Relaxed structures: Imma Zn2SnO4(101) [spinel (111)] on F-43m SiC(111)B

2 cells of Zn2SnO4(101) on 8 of SiC(111)B, with [1-1-1] along [10-1]; the film is strained by +1.2% and −1.3% in the plane and +0.1% along its normal. The learned potential PET-MAD placed the film on the substrate, for up to three pairs of terminations. DFT then relaxed up to 6 Å on each side of the interface, with the rest of the substrate held and the rest of the film rigid, and the same atoms of each slab alone.

The interface (72 C, 80 O, 72 Si, 20 Sn and 40 Zn atoms), relaxed in r2SCAN+rVV10:
284
Lattice="6.1523 0 0 0 10.6561 0 0 0 60.48" pbc="T T F"
Si 0.001 0.042 7.133
Si 1.499 2.637 7.131
Si 4.652 2.639 7.133
Si 3.078 5.37 7.133
Si 1.576 7.967 7.133
Si 4.576 7.965 7.131
C 1.515 0.898 7.416
C 4.641 0.9 7.419
C 0.001 3.517 7.417
C 3.075 3.548 7.374
C 1.565 6.228 7.419
C 4.591 6.226 7.416
C 3.077 8.845 7.417
C 6.151 8.876 7.374
Si 1.546 0.883 9.298
Si 4.609 0.883 9.299
Si 0 3.559 9.298
Si 1.532 6.211 9.299
Si 4.622 6.211 9.298
Si 3.077 8.887 9.298
Si 3.076 3.551 9.383
Si 0 8.879 9.383
C 3.077 1.772 9.934
C 1.535 4.441 9.934
C 4.616 4.441 9.934
C 0.001 7.1 9.934
C 1.54 9.769 9.934
C 4.612 9.769 9.934
C 0.001 1.776 9.953
C 3.077 7.104 9.953
Si 0 1.776 11.832
Si 3.076 1.776 11.832
Si 1.538 4.44 11.832
Si 4.614 4.44 11.832
Si 0 7.104 11.832
Si 3.076 7.104 11.832
Si 1.538 9.768 11.832
Si 4.614 9.768 11.832
C 0 0 12.46
C 3.076 0 12.46
C 1.538 2.664 12.46
C 4.614 2.664 12.46
C 0 5.328 12.46
C 3.076 5.328 12.46
C 1.538 7.992 12.46
C 4.614 7.992 12.46
Si 0 0 14.344
Si 3.076 0 14.344
Si 1.538 2.664 14.344
Si 4.614 2.664 14.344
Si 0 5.328 14.344
Si 3.076 5.328 14.344
Si 1.538 7.992 14.344
Si 4.614 7.992 14.344
C 1.538 0.888 14.971
C 4.614 0.888 14.971
C 0 3.552 14.971
C 3.076 3.552 14.971
C 1.538 6.216 14.971
C 4.614 6.216 14.971
C 0 8.88 14.971
C 3.076 8.88 14.971
Si 1.538 0.888 16.855
Si 4.614 0.888 16.855
Si 0 3.552 16.855
Si 3.076 3.552 16.855
Si 1.538 6.216 16.855
Si 4.614 6.216 16.855
Si 0 8.88 16.855
Si 3.076 8.88 16.855
C 0 1.776 17.483
C 3.076 1.776 17.483
C 1.538 4.44 17.483
C 4.614 4.44 17.483
C 0 7.104 17.483
C 3.076 7.104 17.483
C 1.538 9.768 17.483
C 4.614 9.768 17.483
Si 0 1.776 19.367
Si 3.076 1.776 19.367
Si 1.538 4.44 19.367
Si 4.614 4.44 19.367
Si 0 7.104 19.367
Si 3.076 7.104 19.367
Si 1.538 9.768 19.367
Si 4.614 9.768 19.367
C 0 0 19.995
C 3.076 0 19.995
C 1.538 2.664 19.995
C 4.614 2.664 19.995
C 0 5.328 19.995
C 3.076 5.328 19.995
C 1.538 7.992 19.995
C 4.614 7.992 19.995
Si 0 0 21.879
Si 3.076 0 21.879
Si 1.538 2.664 21.879
Si 4.614 2.664 21.879
Si 0 5.328 21.879
Si 3.076 5.328 21.879
Si 1.538 7.992 21.879
Si 4.614 7.992 21.879
C 1.538 0.888 22.506
C 4.614 0.888 22.506
C 0 3.552 22.506
C 3.076 3.552 22.506
C 1.538 6.216 22.506
C 4.614 6.216 22.506
C 0 8.88 22.506
C 3.076 8.88 22.506
Si 1.538 0.908 24.396
Si 4.615 0.908 24.414
Si 0 3.545 24.444
Si 3.081 3.55 24.422
Si 1.538 6.192 24.398
Si 4.604 6.197 24.392
Si 3.075 8.894 24.354
Si 6.151 8.874 24.372
C 1.541 9.775 24.943
C 4.611 4.441 25.042
C 3.07 7.143 25.004
C 6.143 7.088 24.973
C 4.61 9.764 24.968
C 0.013 1.757 25.093
C 3.065 1.778 25.05
C 1.55 4.424 25.077
Si 6.146 7.01 26.825
Si 1.583 9.806 26.782
Si 4.568 9.788 26.818
Si 3.017 7.132 26.868
Si 3.112 1.774 26.993
Si 4.603 4.434 26.997
Si 1.568 4.473 27.02
Si 6.115 1.741 27.064
C 4.608 2.662 27.522
C 0.005 5.319 27.53
C 3.094 5.419 27.531
C 1.439 8.053 27.48
C 0.003 10.516 27.529
C 3.073 10.627 27.473
C 4.712 8.031 27.565
C 1.55 2.635 27.693
Si 0.06 8.88 28.468
Zn 3.541 6.769 29.084
Zn 3.187 10.334 29.434
Si 1.528 2.53 29.523
Zn 0.03 5.279 29.507
O 0.189 8.847 30.166
O 4.694 0.692 30.335
O 1.55 1.018 30.256
O 0.241 3.289 30.303
O 2.86 3.31 30.34
O 3.187 8.533 30.325
O 1.651 6.109 30.407
O 4.623 6.032 30.523
Sn 4.615 2.473 31.229
Sn 1.654 7.857 31.449
Sn 0.074 10.578 31.377
Sn 3.064 5.154 31.502
Zn 4.638 7.816 31.631
Zn 1.526 2.486 32.22
O 4.609 4.159 32.491
O 1.556 9.661 32.488
O 6.054 1.584 32.614
O 0.129 7.16 32.621
O 4.888 9.578 32.596
O 3.253 1.758 32.664
O 3.075 6.912 32.669
O 1.733 4.317 32.784
Zn 0.072 5.279 33.232
Zn 3.285 10.53 33.226
Zn 0.083 8.75 33.931
Zn 3.317 3.437 33.963
Zn 6.093 1.532 34.696
Zn 3.027 6.875 34.676
O 1.625 2.505 35.228
O 4.494 2.503 35.24
O 3.058 4.992 35.24
O 0.067 5.157 35.241
O 1.418 7.831 35.24
O 4.701 7.833 35.228
O 6.135 10.32 35.24
O 3.143 10.485 35.241
Sn 3.083 1.571 36.395
Sn 1.546 4.236 36.395
Zn 4.622 4.235 36.391
Sn 0.007 6.899 36.395
Zn 1.546 9.563 36.391
Sn 4.622 9.563 36.395
O 1.671 0.638 37.546
O 3.024 3.312 37.548
O 0.031 3.477 37.544
O 4.747 5.966 37.546
O 6.1 8.64 37.548
O 3.107 8.806 37.544
O 4.54 0.637 37.561
O 1.464 5.965 37.561
Zn 0.073 1.609 38.162
Zn 3.149 6.937 38.162
Zn 6.11 5.093 38.858
Zn 3.034 10.422 38.858
Zn 2.924 3.255 39.556
Zn 6 8.583 39.556
O 2.965 1.386 40.17
O 6.126 1.551 40.171
O 1.325 4.225 40.17
O 4.607 4.227 40.158
O 6.041 6.714 40.17
O 3.049 6.879 40.171
O 1.531 9.555 40.158
O 4.401 9.553 40.17
Sn 1.452 0.629 41.324
Zn 4.528 0.629 41.321
Sn 6.066 3.293 41.324
Zn 1.452 5.957 41.321
Sn 4.529 5.958 41.324
Sn 2.99 8.621 41.324
O 1.371 2.36 42.491
O 4.654 2.36 42.476
O 6.006 5.034 42.477
O 3.014 5.2 42.474
O 1.578 7.689 42.476
O 4.447 7.688 42.491
O 2.93 10.362 42.477
O 6.09 10.528 42.474
Zn 3.055 3.331 43.092
Zn 6.132 8.659 43.092
Zn 6.016 1.488 43.788
Zn 2.94 6.816 43.788
Zn 5.907 4.977 44.486
Zn 2.83 10.305 44.486
O 1.231 0.619 45.099
O 4.514 0.621 45.087
O 5.948 3.108 45.099
O 2.956 3.274 45.101
O 1.438 5.949 45.087
O 4.307 5.947 45.099
O 2.872 8.436 45.099
O 6.032 8.602 45.101
Zn 1.359 2.351 46.251
Sn 4.435 2.352 46.254
Sn 2.896 5.016 46.254
Sn 1.359 7.68 46.254
Zn 4.435 7.679 46.251
Sn 5.972 10.344 46.254
O 5.913 1.428 47.407
O 2.921 1.594 47.404
O 1.484 4.082 47.405
O 4.354 4.082 47.421
O 2.837 6.756 47.407
O 5.997 6.922 47.404
O 1.278 9.41 47.421
O 4.56 9.411 47.405
Zn 6.038 5.053 48.021
Zn 2.962 10.381 48.021
Zn 2.856 3.25 48.748
Zn 5.893 8.49 48.716
Zn 5.811 1.426 49.367
Zn 2.725 6.646 49.397
O 1.308 2.322 49.987
O 4.205 2.291 50.004
O 2.752 4.812 50.046
O 5.933 5.008 50.038
O 1.131 7.64 49.994
O 4.381 7.668 49.993
O 5.814 10.22 50.002
O 2.816 10.297 50.099
Sn 2.766 1.456 51.142
Zn 1.207 9.354 51.05
Sn 1.215 4.076 51.248
Sn 4.362 9.365 51.155
Sn 5.866 6.713 51.251
Zn 4.287 4.098 51.371
O 5.868 8.535 52.204
O 2.711 3.115 52.258
O 5.848 3.255 52.278
O 1.184 5.816 52.341
O 4.436 5.842 52.329
O 1.326 0.492 52.414
O 2.857 8.603 52.433
O 4.168 0.421 52.458
Zn 5.823 1.448 52.496
Zn 2.82 6.676 52.511
Zn 2.622 10.198 53.362

The strained slab of Imma Zn2SnO4(101) [spinel (111)] alone (80 O, 20 Sn and 40 Zn atoms), relaxed in r2SCAN+rVV10:
140
Lattice="6.1523 0 0 0 10.6561 0 0 0 38.4" pbc="T T F"
Zn 3.356 7.035 7.135
Zn 3.159 10.549 8.04
Zn 0.151 5.15 8.066
O 4.642 6.095 8.12
O 1.816 6.162 8.082
O 3.124 8.622 8.098
O 1.543 0.739 8.186
O 4.793 0.765 8.172
O 0.127 3.334 8.229
O 3.264 3.475 8.258
O 0.116 8.698 8.312
Zn 1.689 2.489 9.146
Sn 4.761 2.512 9.258
Sn 0.111 10.52 9.259
Sn 3.211 5.129 9.388
Sn 1.619 7.871 9.374
Zn 4.764 7.88 9.472
O 3.158 6.939 10.432
O 0.05 1.578 10.456
O 3.236 1.767 10.465
O 1.77 4.286 10.51
O 4.675 4.258 10.526
O 0.165 7.016 10.514
O 1.599 9.577 10.519
O 4.848 9.605 10.515
Zn 3.25 10.593 11.136
Zn 0.167 5.156 11.168
Zn 3.12 3.324 11.779
Zn 0.083 8.752 11.81
Zn 6.096 1.54 12.444
Zn 3.03 6.86 12.52
O 1.621 2.502 13.105
O 4.491 2.5 13.117
O 3.055 4.989 13.117
O 0.063 5.155 13.118
O 1.415 7.829 13.117
O 4.697 7.83 13.105
O 6.131 10.317 13.117
O 3.139 10.483 13.118
Sn 3.08 1.569 14.271
Sn 1.543 4.233 14.271
Zn 4.619 4.232 14.268
Sn 0.004 6.897 14.271
Zn 1.542 9.56 14.268
Sn 4.619 9.561 14.271
O 1.668 0.636 15.423
O 4.537 0.635 15.438
O 3.02 3.31 15.424
O 0.028 3.475 15.421
O 1.461 5.963 15.438
O 4.744 5.964 15.423
O 6.096 8.637 15.424
O 3.104 8.803 15.421
Zn 0.069 1.606 16.039
Zn 3.146 6.934 16.039
Zn 6.106 5.091 16.735
Zn 3.03 10.419 16.735
Zn 2.92 3.253 17.433
Zn 5.997 8.581 17.433
O 2.962 1.383 18.047
O 6.122 1.549 18.047
O 1.321 4.223 18.047
O 4.604 4.224 18.035
O 6.038 6.711 18.047
O 3.046 6.877 18.047
O 1.528 9.552 18.035
O 4.397 9.551 18.047
Sn 1.449 0.627 19.201
Zn 4.525 0.626 19.198
Sn 6.062 3.291 19.201
Zn 1.449 5.955 19.198
Sn 4.525 5.955 19.201
Sn 2.986 8.619 19.201
O 1.368 2.357 20.367
O 4.65 2.358 20.352
O 6.003 5.032 20.354
O 3.011 5.197 20.351
O 1.574 7.686 20.352
O 4.444 7.685 20.367
O 2.927 10.36 20.354
O 6.087 10.525 20.351
Zn 3.052 3.328 20.968
Zn 6.128 8.656 20.968
Zn 6.013 1.485 21.665
Zn 2.937 6.813 21.665
Zn 5.903 4.975 22.363
Zn 2.827 10.303 22.363
O 1.228 0.617 22.976
O 4.511 0.618 22.964
O 5.945 3.105 22.976
O 2.953 3.271 22.977
O 1.435 5.946 22.964
O 4.304 5.945 22.976
O 2.869 8.433 22.976
O 6.029 8.599 22.977
Zn 1.356 2.349 24.127
Sn 4.432 2.349 24.13
Sn 2.893 5.013 24.13
Sn 1.356 7.677 24.13
Zn 4.432 7.677 24.127
Sn 5.969 10.341 24.13
O 5.91 1.426 25.284
O 2.917 1.591 25.28
O 1.481 4.08 25.282
O 4.35 4.079 25.297
O 2.834 6.754 25.284
O 5.994 6.919 25.28
O 1.274 9.407 25.297
O 4.557 9.408 25.282
Zn 6.035 5.05 25.898
Zn 2.959 10.379 25.898
Zn 2.852 3.247 26.624
Zn 5.889 8.488 26.593
Zn 5.808 1.423 27.243
Zn 2.722 6.643 27.274
O 1.305 2.319 27.863
O 4.201 2.288 27.88
O 2.749 4.81 27.922
O 5.93 5.005 27.914
O 1.127 7.637 27.871
O 4.378 7.665 27.87
O 5.81 10.217 27.878
O 2.813 10.294 27.976
Zn 1.203 9.352 28.927
Sn 2.762 1.453 29.019
Sn 4.359 9.362 29.032
Sn 1.211 4.073 29.125
Sn 5.863 6.71 29.127
Zn 4.284 4.096 29.247
O 2.708 3.112 30.134
O 5.864 8.532 30.081
O 5.845 3.252 30.154
O 1.181 5.814 30.218
O 4.432 5.84 30.205
O 4.164 0.419 30.335
O 1.323 0.489 30.29
O 2.853 8.601 30.309
Zn 5.82 1.446 30.372
Zn 2.817 6.673 30.388
Zn 2.619 10.195 31.239
